Relaxed structures: CrTeBr

In CrTeBr, every Te atom was replaced by S or Se. Each began in the structure of CrTeBr, and the atoms and the lattice relaxed within its symmetry.

CrTeBr (C2/m), spin-polarized, relaxed in rVV10:
{"group": "C2/m", "cell": {"a": 14.098, "b": 3.82, "c": 6.778, "beta": 117.63}, "sites": [["Br", "4i", 0.1325, 0.5, 0.9671], ["Cr", "4i", 0.2478, 0.5, 0.7483], ["Te", "4i", 0.1277, 0, 0.4593]]}

CrSBr (C2/m), spin-polarized, relaxed in r2SCAN+rVV10:
{"group": "C2/m", "cell": {"a": 13.371, "b": 3.517, "c": 6.22, "beta": 116.9}, "sites": [["Br", "4i", 0.1254, 0.5, 0.2993], ["Cr", "4i", 0.2472, 0.5, 0.7677], ["S", "4i", 0.1429, 0, 0.815]]}

CrSBr (C2/m), spin-polarized, relaxed in rVV10:
{"group": "C2/m", "cell": {"a": 13.281, "b": 3.555, "c": 6.3, "beta": 117.37}, "sites": [["Br", "4i", 0.1222, 0.5, 0.2977], ["Cr", "4i", 0.247, 0.5, 0.7687], ["S", "4i", 0.1418, 0, 0.8139]]}

CrSeBr (C2/m), spin-polarized, relaxed in rVV10:
{"group": "C2/m", "cell": {"a": 13.542, "b": 3.658, "c": 6.478, "beta": 117.64}, "sites": [["Br", "4i", 0.1259, 0.5, 0.9588], ["Cr", "4i", 0.2474, 0.5, 0.7341], ["Se", "4i", 0.1341, 0, 0.4677]]}

CrSeBr (C2/m), held on the lattice of CrTeBr, spin-polarized, relaxed in r2SCAN+rVV10:
{"group": "C2/m", "cell": {"a": 14.257, "b": 3.774, "c": 6.705, "beta": 117.26}, "sites": [["Br", "4i", 0.1384, 0.5, 0.9726], ["Cr", "4i", 0.2483, 0.5, 0.7321], ["Se", "4i", 0.1456, 0, 0.4784]]}

CrSeBr (C2/m), held on the lattice of CrTeBr, spin-polarized, relaxed in rVV10:
{"group": "C2/m", "cell": {"a": 14.1, "b": 3.821, "c": 6.778, "beta": 117.63}, "sites": [["Br", "4i", 0.1349, 0.5, 0.9693], ["Cr", "4i", 0.2481, 0.5, 0.7315], ["Se", "4i", 0.1433, 0, 0.4775]]}
